Relaxed structures from a DFT study of the aqueous cleavage of the Si-N bond of Si(NH2)3-N(SiH3)2 (a cluster model of silicon nitride) by H2SO4; 3 further explicit waters, its parts already together

They can include metastable forms and fragments. Learned potentials proposed many of the starting structures.

The reactants' complex (20 H, 4 N, 7 O, 1 S and 3 Si atoms, singlet), relaxed in B3LYP-D4 in a continuum of water:
35
pbc="F F F"
N -0.897 -1.362 0.572
Si 0.571 -1.228 -0.466
N 1.105 0.444 -0.072
N 1.831 -2.225 0.006
N 0.16 -1.421 -2.094
Si 1.369 -2.103 -3.192
Si -1.337 -0.862 -2.839
O -0.856 1.349 3.122
S 0.246 0.393 3.474
O 1.425 0.697 2.604
O -0.217 -0.997 3.186
O 0.609 0.532 4.891
O -0.68 2.525 -0.582
O -0.227 3.665 1.824
O -2.428 0.91 0.869
H -0.624 -1.36 1.6
H -1.576 -0.549 0.513
H 0.429 1.197 -0.364
H 1.997 0.667 -0.533
H 2.449 -1.977 0.777
H 1.827 -3.23 -0.163
H 2.623 -1.318 -3.143
H 1.647 -3.518 -2.859
H 0.77 -2.015 -4.544
H -1.039 0.184 -3.844
H -2.194 -0.304 -1.772
H -2.02 -1.995 -3.503
H -1.43 -2.225 0.398
H 1.26 0.578 0.977
H -0.663 3.115 -1.35
H -0.478 3.082 0.216
H 0.699 3.892 1.996
H -0.394 2.843 2.351
H -2.003 1.52 0.229
H -1.956 1.096 1.715

The products' complex (20 H, 4 N, 7 O, 1 S and 3 Si atoms, singlet), relaxed in B3LYP-D4 in a continuum of water:
35
pbc="F F F"
N 1.41 0.725 -1.7
Si 1.873 0.35 -0.113
N 1.638 2.179 0.457
N 2.067 -1.536 -0.569
N -1.698 -1.084 -0.756
Si -1.931 -0.479 -2.365
Si -2.124 -2.644 -0.127
O 1.355 -1.689 2.612
S 0.626 -0.434 2.492
O -0.789 -0.549 2.837
O 1.292 0.696 3.13
O 0.594 -0.097 0.934
O -1.121 2.923 0.142
O 3.408 0.251 0.51
O -2.625 0.905 1.272
H 1.174 1.662 -2.012
H -2.607 0.281 0.518
H 2.256 2.849 -0.012
H 1.808 2.266 1.466
H -2.027 0.474 1.92
H 2.238 -2.087 0.279
H -0.889 -0.926 -3.329
H -3.242 -0.979 -2.847
H -1.937 1.002 -2.346
H -0.919 -3.486 0.096
H -2.84 -2.53 1.169
H -3.011 -3.307 -1.114
H 1.405 0.058 -2.465
H 1.229 -1.932 -1.007
H -0.908 -0.658 -0.257
H -1.348 3.748 0.595
H 0.657 2.499 0.31
H 2.852 -1.717 -1.203
H 3.81 1.037 0.905
H -1.675 2.229 0.58

An intermediate (20 H, 4 N, 7 O, 1 S and 3 Si atoms, singlet), relaxed in B3LYP-D4 in a continuum of water:
35
pbc="F F F"
N -0.758 1.144 1.167
Si 0.473 -0.331 0.833
N 1.867 -1.613 0.378
N 1.909 1.026 1.044
N -0.855 -1.528 0.57
Si -1.518 -2.292 1.976
Si -1.445 -1.875 -1.019
O 1.817 1.889 -1.713
S 1.266 0.576 -2.091
O 2.315 -0.434 -2.239
O 0.38 0.661 -3.251
O 0.35 0.127 -0.92
O -1.958 2.101 -2.644
O 0.653 -0.747 2.488
O -0.381 3.415 -0.7
H -0.596 1.978 0.572
H -0.767 1.465 2.14
H 2.649 -1.62 1.039
H 2.257 -1.463 -0.565
H 0.631 -0.053 3.159
H 2.816 0.613 1.281
H -0.601 -3.246 2.654
H -2.032 -1.333 2.989
H -2.697 -3.097 1.547
H -2.41 -3.005 -0.921
H -2.189 -0.753 -1.65
H -0.383 -2.319 -1.957
H -1.712 0.835 0.962
H 1.705 1.674 1.811
H -2.55 1.463 -2.216
H -1.189 1.56 -2.93
H 1.472 -2.557 0.392
H 2.059 1.603 0.203
H -1.042 3.069 -1.341
H 0.465 3.068 -1.049

An intermediate (20 H, 4 N, 7 O, 1 S and 3 Si atoms, singlet), relaxed in B3LYP-D4 in a continuum of water:
35
pbc="F F F"
N 1.317 -1.049 0.51
Si 0.243 0.568 0.547
N 1.54 1.45 -0.099
N -0.881 2.191 0.397
N -0.036 0.475 2.274
Si 1.068 1.341 3.301
Si -1.346 -0.489 2.892
O -1.53 0.907 -2.284
S -2.086 -0.059 -1.334
O -2.348 -1.366 -1.922
O -3.203 0.475 -0.574
O -0.921 -0.349 -0.29
O 1.847 -1.753 -2.239
O -0.413 -3.359 -2.092
O 0.912 0.52 -3.551
H 0.804 -1.851 0.887
H 1.596 -1.307 -0.46
H 2.446 1.044 -0.315
H 1.496 2.43 -0.363
H -1.839 2.037 0.726
H -0.5 2.951 0.968
H 2.459 0.841 3.148
H 0.648 1.17 4.711
H 1.073 2.79 2.969
H -1.288 -0.483 4.371
H -1.244 -1.89 2.409
H -2.663 0.044 2.459
H -0.961 2.553 -0.56
H 2.172 -0.966 1.068
H 1.544 -0.957 -2.735
H 1.077 -2.367 -2.265
H -1.119 -2.677 -2.048
H -0.624 -3.886 -2.878
H 0.03 0.662 -3.141
H 0.73 0.358 -4.488

An intermediate (20 H, 4 N, 7 O, 1 S and 3 Si atoms, singlet), relaxed in B3LYP-D4 in a continuum of water:
35
pbc="F F F"
N -0.016 -2.281 -0.484
Si 0.297 -0.656 -0.83
N 0.15 -1.08 -2.758
N -1.117 0.536 -1.043
N 1.851 0.094 -0.991
Si 3.121 -0.344 0.136
Si 2.263 1.33 -2.152
O -1.844 -0.784 2.317
S -3.153 -1.189 1.655
O -4.259 -0.744 2.521
O -3.226 -0.502 0.332
O -3.157 -2.651 1.473
O 0.475 2.175 1.68
O 0.229 -0.275 0.966
O -1.656 1.771 3.289
H -0.131 -3.014 -1.176
H -1.815 0.846 2.971
H -0.716 -1.59 -2.976
H 0.159 -0.279 -3.399
H -0.612 -0.556 1.504
H -0.912 1.448 -0.617
H 3.133 0.519 1.342
H 2.977 -1.757 0.548
H 4.412 -0.156 -0.574
H 3.034 2.404 -1.48
H 1.005 1.887 -2.709
H 3.078 0.794 -3.27
H -0.046 -2.641 0.465
H -1.957 0.155 -0.517
H 1.264 2.375 2.207
H -0.287 2.173 2.318
H 0.922 -1.689 -3.051
H -1.427 0.728 -2.001
H 0.42 0.692 1.241
H -2.461 2.26 3.063

An intermediate (20 H, 4 N, 7 O, 1 S and 3 Si atoms, singlet), relaxed in B3LYP-D4 in a continuum of water:
35
pbc="F F F"
N 2.836 -0.792 -0.82
Si 1.224 -0.339 -0.488
N 0.913 -2.087 0.34
N 1.654 1.488 -1.178
N 0.035 -0.606 -1.75
Si 0.553 -1.497 -3.151
Si -1.596 -0.008 -1.67
O -0.555 -0.577 3.011
S -1.977 -1.18 2.623
O -2.464 -1.746 3.869
O -2.789 -0.061 2.133
O -1.734 -2.174 1.575
O 0.132 2.92 1.149
O 0.636 0.343 0.914
O -2.223 2.612 2.454
H 3.224 -1.705 -0.601
H -2.968 3.083 2.051
H 1.512 -2.248 1.157
H -0.06 -2.189 0.672
H -0.074 -0.224 2.187
H 1.948 1.458 -2.16
H 1.555 -0.747 -3.953
H 1.151 -2.802 -2.771
H -0.638 -1.751 -3.999
H -1.654 1.142 -0.738
H -2.563 -1.039 -1.215
H -2.029 0.446 -3.016
H 3.529 -0.186 -1.249
H 2.411 1.945 -0.659
H 0.739 3.39 1.739
H -0.733 2.88 1.636
H 1.087 -2.865 -0.303
H 0.857 2.129 -1.134
H 0.507 1.333 0.988
H -2.442 1.656 2.357

An intermediate (20 H, 4 N, 7 O, 1 S and 3 Si atoms, singlet), relaxed in B3LYP-D4 in a continuum of water:
35
pbc="F F F"
N -0.982 -1.411 -0.186
Si 0.217 -0.041 -0.575
N -1.289 1.157 -0.229
N 1.596 -1.41 -0.607
N 0.378 0.4 -2.24
Si 1.292 1.845 -2.615
Si -0.291 -0.506 -3.573
O -0.46 0.393 3.834
S -1.571 -0.418 3.261
O -0.975 -1.582 2.508
O -2.343 0.407 2.293
O -2.443 -0.927 4.332
O 1.638 -2.272 2.178
O 1.145 0.733 0.522
O 0.356 2.471 2.342
H -0.723 -2.335 -0.55
H -1.038 -1.517 0.876
H -1.702 1.006 0.717
H -1.006 2.141 -0.277
H 0.809 1.463 1.116
H 1.451 -2.181 -1.267
H 0.799 2.994 -1.817
H 1.096 2.119 -4.06
H 2.739 1.664 -2.342
H -1.422 0.216 -4.207
H -0.779 -1.803 -3.046
H 0.744 -0.751 -4.606
H -1.944 -1.244 -0.504
H 1.719 -1.822 0.341
H 2.225 -1.675 2.665
H 0.724 -1.976 2.412
H -2.05 1.053 -0.909
H 2.495 -0.985 -0.856
H -0.002 1.761 2.94
H -0.404 3.033 2.127

An intermediate (20 H, 4 N, 7 O, 1 S and 3 Si atoms, singlet), relaxed in B3LYP-D4 in a continuum of water:
35
pbc="F F F"
N 0.315 1.29 -2.484
Si 0.153 0.595 -0.662
N 1.925 0.578 -0.363
N 0.312 -1.216 -1.387
N -0.233 -0.224 1.147
Si -1.792 -1.131 1.321
Si 0.01 1.014 2.453
O -1.634 0.334 -0.965
S -2.81 1.284 -1.364
O -2.811 2.383 -0.387
O -2.514 1.763 -2.722
O -4.009 0.461 -1.3
O 3.111 -1.23 1.328
O -0.062 2.16 -0.016
O 1.368 -3.169 0.519
H -0.608 1.555 -2.865
H 0.884 2.141 -2.465
H 2.281 1.497 -0.102
H 2.481 0.276 -1.165
H -0.983 2.484 -0.011
H -0.563 -1.541 -1.805
H -1.653 -1.894 2.586
H -1.957 -2.085 0.212
H -2.898 -0.172 1.463
H -1.14 1.932 2.487
H 0.006 0.221 3.71
H 1.32 1.671 2.325
H 0.752 0.667 -3.17
H 0.601 -1.933 -0.694
H 2.674 -0.515 0.763
H 3.044 -0.917 2.242
H 0.507 -0.921 1.309
H 1.021 -1.272 -2.124
H 0.868 -3.529 1.267
H 2.036 -2.557 0.921

An intermediate (20 H, 4 N, 7 O, 1 S and 3 Si atoms, singlet), relaxed in B3LYP-D4 in a continuum of water:
35
pbc="F F F"
N 2.121 -0.03 -0.788
Si 0.484 -0.457 -0.273
N 1.051 -2.243 0.241
N -0.15 1.369 -0.506
N -0.103 -0.997 -1.888
Si 1.1 -1.073 -3.135
Si -1.758 -1.415 -2.165
O -1.343 -0.549 2.801
S -2.103 -0.441 1.54
O -3.26 -1.316 1.493
O -2.434 0.966 1.245
O -1.15 -0.921 0.414
O 1.437 2.538 1.959
O 0.931 0.014 1.571
O -1.155 3.063 2.541
H 2.905 -0.479 -0.317
H -1.634 2.302 2.138
H 1.46 -2.289 1.179
H 0.261 -2.894 0.228
H 0.226 -0.181 2.243
H -0.21 1.589 -1.504
H 1.641 0.237 -3.582
H 2.226 -2.002 -2.854
H 0.426 -1.643 -4.34
H -1.952 -1.646 -3.623
H -2.707 -0.335 -1.792
H -2.194 -2.666 -1.49
H 2.355 0.953 -0.91
H 0.454 2.079 -0.08
H 2.043 2.77 2.679
H 0.53 2.806 2.264
H 1.751 -2.619 -0.406
H -1.088 1.505 -0.105
H 1.233 0.963 1.743
H -1.395 3.043 3.48
